Relaxed structures: Fm-3m LiF(100) on I4/mmm CaO2(001)

5 cells of LiF(100) on 4 of CaO2(001), with [031] along [100]; the film is strained by +4.4% and +4.4% in the plane and −2.4% along its normal. The learned potential PET-MAD placed the film on the substrate, for up to three pairs of terminations. DFT then relaxed up to 6 Å on each side of the interface, with the rest of the substrate held and the rest of the film rigid, and the same atoms of each slab alone.

The interface (24 Ca, 45 F, 45 Li and 48 O atoms), relaxed in r2SCAN+rVV10:
162
Lattice="6.5462 0 0 0 6.5462 0 0 0 50.4" pbc="T T F"
O 3.271 3.264 7.151
O 6.544 3.264 7.151
O 3.271 6.537 7.151
O 6.544 6.537 7.151
Ca 1.634 1.629 7.973
Ca 4.907 1.629 7.973
Ca 1.634 4.902 7.973
Ca 4.907 4.902 7.973
O 0 3.267 8.66
O 3.273 3.267 8.66
O 0 6.54 8.66
O 3.273 6.54 8.66
O 1.622 1.641 10.513
O 4.895 1.641 10.513
O 1.622 4.914 10.513
O 4.895 4.914 10.513
Ca 3.264 0.001 11.275
Ca 6.537 0.001 11.275
Ca 3.264 3.274 11.275
Ca 6.537 3.274 11.275
O 1.637 1.637 12.01
O 4.91 1.637 12.01
O 1.637 4.91 12.01
O 4.91 4.91 12.01
O 0 0 13.824
O 3.273 0 13.824
O 0 3.273 13.824
O 3.273 3.273 13.824
Ca 1.637 1.637 14.575
Ca 4.91 1.637 14.575
Ca 1.637 4.91 14.575
Ca 4.91 4.91 14.575
O 0 0 15.327
O 3.273 0 15.327
O 0 3.273 15.327
O 3.273 3.273 15.327
O 1.637 1.637 17.141
O 4.91 1.637 17.141
O 1.637 4.91 17.141
O 4.91 4.91 17.141
Ca 0 0 17.892
Ca 3.273 0 17.892
Ca 0 3.273 17.892
Ca 3.273 3.273 17.892
O 1.637 1.637 18.644
O 4.91 1.637 18.644
O 1.637 4.91 18.644
O 4.91 4.91 18.644
O 0 0 20.458
O 3.273 0 20.458
O 0 3.273 20.458
O 3.273 3.273 20.458
Ca 1.634 1.621 21.203
Ca 4.927 1.625 21.209
Ca 1.642 4.874 21.216
Ca 4.936 4.879 21.213
O 0.019 3.228 21.95
O 3.291 3.223 21.947
O 0.032 6.5 21.947
O 3.304 6.496 21.949
O 5.011 1.639 23.802
O 1.669 1.71 23.805
O 4.88 4.846 23.8
O 1.544 4.916 23.808
Ca 3.285 3.269 24.392
Ca 3.273 6.542 24.401
Ca 6.543 6.545 24.391
Ca 0.012 3.267 24.844
O 1.607 1.524 25.297
O 4.811 1.645 25.294
O 1.76 4.87 25.297
O 4.956 4.992 25.296
F 0.02 3.27 27.375
F 1.345 0.606 27.725
Li 5.793 1.297 27.67
F 3.898 1.96 27.722
Li 2.001 2.493 27.669
Li 4.585 4.047 27.668
F 2.696 4.599 27.722
Li 0.798 5.258 27.665
F 5.258 5.947 27.721
Li 3.297 -0.001 27.804
Li 1.31 0.657 29.626
F 5.92 1.354 29.612
Li 3.952 1.987 29.626
F 1.947 2.628 29.612
Li 0.023 3.276 29.619
F 4.648 3.928 29.612
Li 2.639 4.564 29.625
F 0.675 5.2 29.612
Li 5.282 5.891 29.624
F 3.3 0.005 29.672
Li 3.297 0.002 31.572
F 1.324 0.656 31.565
Li 5.913 1.32 31.565
F 3.949 1.98 31.565
Li 1.98 2.62 31.565
F 0.025 3.278 31.572
Li 4.612 3.932 31.566
F 2.648 4.578 31.565
Li 0.678 5.234 31.566
F 5.273 5.901 31.565
F 3.298 0.005 33.508
Li 1.334 0.66 33.508
F 5.916 1.315 33.508
Li 3.952 1.969 33.508
F 1.988 2.624 33.508
Li 0.025 3.279 33.508
F 4.607 3.933 33.508
Li 2.643 4.588 33.508
F 0.679 5.242 33.508
Li 5.262 5.897 33.508
Li 3.298 0.005 35.443
F 1.334 0.66 35.443
Li 5.916 1.315 35.443
F 3.952 1.969 35.443
Li 1.988 2.624 35.443
F 0.025 3.279 35.443
Li 4.607 3.933 35.443
F 2.643 4.588 35.443
Li 0.679 5.242 35.443
F 5.262 5.897 35.443
F 3.298 0.005 37.378
Li 1.334 0.66 37.378
F 5.916 1.315 37.378
Li 3.952 1.969 37.378
F 1.988 2.624 37.378
Li 0.025 3.279 37.378
F 4.607 3.933 37.378
Li 2.643 4.588 37.378
F 0.679 5.242 37.378
Li 5.262 5.897 37.378
Li 3.298 0.005 39.313
F 1.334 0.66 39.313
Li 5.916 1.315 39.313
F 3.952 1.969 39.313
Li 1.988 2.624 39.313
F 0.025 3.279 39.313
Li 4.607 3.933 39.313
F 2.643 4.588 39.313
Li 0.679 5.242 39.313
F 5.262 5.897 39.313
F 3.296 0.004 41.252
Li 1.345 0.666 41.263
F 5.914 1.313 41.252
Li 3.964 1.976 41.263
F 1.987 2.622 41.252
Li 0.036 3.285 41.263
F 4.605 3.931 41.252
Li 2.655 4.594 41.263
F 0.677 5.241 41.252
Li 5.273 5.903 41.263
Li 3.3 0.005 43.155
F 1.335 0.66 43.232
Li 5.918 1.314 43.155
F 3.954 1.969 43.232
Li 1.99 2.623 43.155
F 0.026 3.279 43.232
Li 4.609 3.933 43.155
F 2.645 4.588 43.232
Li 0.681 5.242 43.155
F 5.263 5.897 43.232

The strained slab of Fm-3m LiF(100) alone (45 F and 45 Li atoms), relaxed in r2SCAN+rVV10:
90
Lattice="6.5462 0 0 0 6.5462 0 0 0 28.8" pbc="T T F"
F 1.337 0.667 6.624
F 3.957 1.975 6.625
F 0.027 3.285 6.625
F 2.644 4.595 6.625
F 5.263 5.901 6.624
Li 3.299 0.004 6.684
Li 5.915 1.315 6.684
Li 1.987 2.62 6.684
Li 4.611 3.934 6.684
Li 0.683 5.239 6.684
F 3.3 0.011 8.59
Li 1.334 0.661 8.578
F 5.919 1.32 8.59
Li 3.952 1.971 8.577
F 1.991 2.63 8.59
Li 0.025 3.28 8.577
F 4.61 3.939 8.59
Li 2.644 4.589 8.577
F 0.681 5.248 8.59
Li 5.262 5.899 8.577
Li 3.298 0.007 10.528
F 1.336 0.666 10.527
Li 5.916 1.317 10.529
F 3.955 1.975 10.527
Li 1.988 2.627 10.529
F 0.027 3.285 10.528
Li 4.607 3.936 10.529
F 2.646 4.594 10.527
Li 0.679 5.245 10.529
F 5.264 5.903 10.527
F 3.299 0.011 12.468
Li 1.335 0.666 12.468
F 5.918 1.321 12.468
Li 3.954 1.975 12.468
F 1.99 2.63 12.468
Li 0.026 3.284 12.468
F 4.608 3.939 12.468
Li 2.644 4.594 12.468
F 0.681 5.248 12.468
Li 5.263 5.903 12.468
Li 3.299 0.011 14.403
F 1.335 0.666 14.403
Li 5.918 1.321 14.403
F 3.954 1.975 14.403
Li 1.99 2.63 14.403
F 0.026 3.284 14.403
Li 4.608 3.939 14.403
F 2.644 4.594 14.403
Li 0.681 5.248 14.403
F 5.263 5.903 14.403
F 3.299 0.011 16.338
Li 1.335 0.666 16.338
F 5.918 1.321 16.338
Li 3.954 1.975 16.338
F 1.99 2.63 16.338
Li 0.026 3.284 16.338
F 4.608 3.939 16.338
Li 2.644 4.594 16.338
F 0.681 5.248 16.338
Li 5.263 5.903 16.338
Li 3.299 0.011 18.273
F 1.335 0.666 18.273
Li 5.918 1.321 18.273
F 3.954 1.975 18.273
Li 1.99 2.63 18.273
F 0.026 3.284 18.273
Li 4.608 3.939 18.273
F 2.644 4.594 18.273
Li 0.681 5.248 18.273
F 5.263 5.903 18.273
F 3.297 0.009 20.212
Li 1.347 0.672 20.224
F 5.916 1.319 20.212
Li 3.965 1.981 20.224
F 1.988 2.628 20.212
Li 0.037 3.291 20.224
F 4.606 3.937 20.212
Li 2.656 4.6 20.224
F 0.679 5.246 20.212
Li 5.274 5.909 20.224
Li 3.301 0.011 22.116
Li 5.92 1.32 22.116
Li 1.992 2.629 22.116
Li 4.61 3.939 22.116
Li 0.682 5.248 22.116
F 1.337 0.666 22.192
F 3.955 1.975 22.192
F 0.027 3.284 22.192
F 2.646 4.594 22.192
F 5.264 5.903 22.192
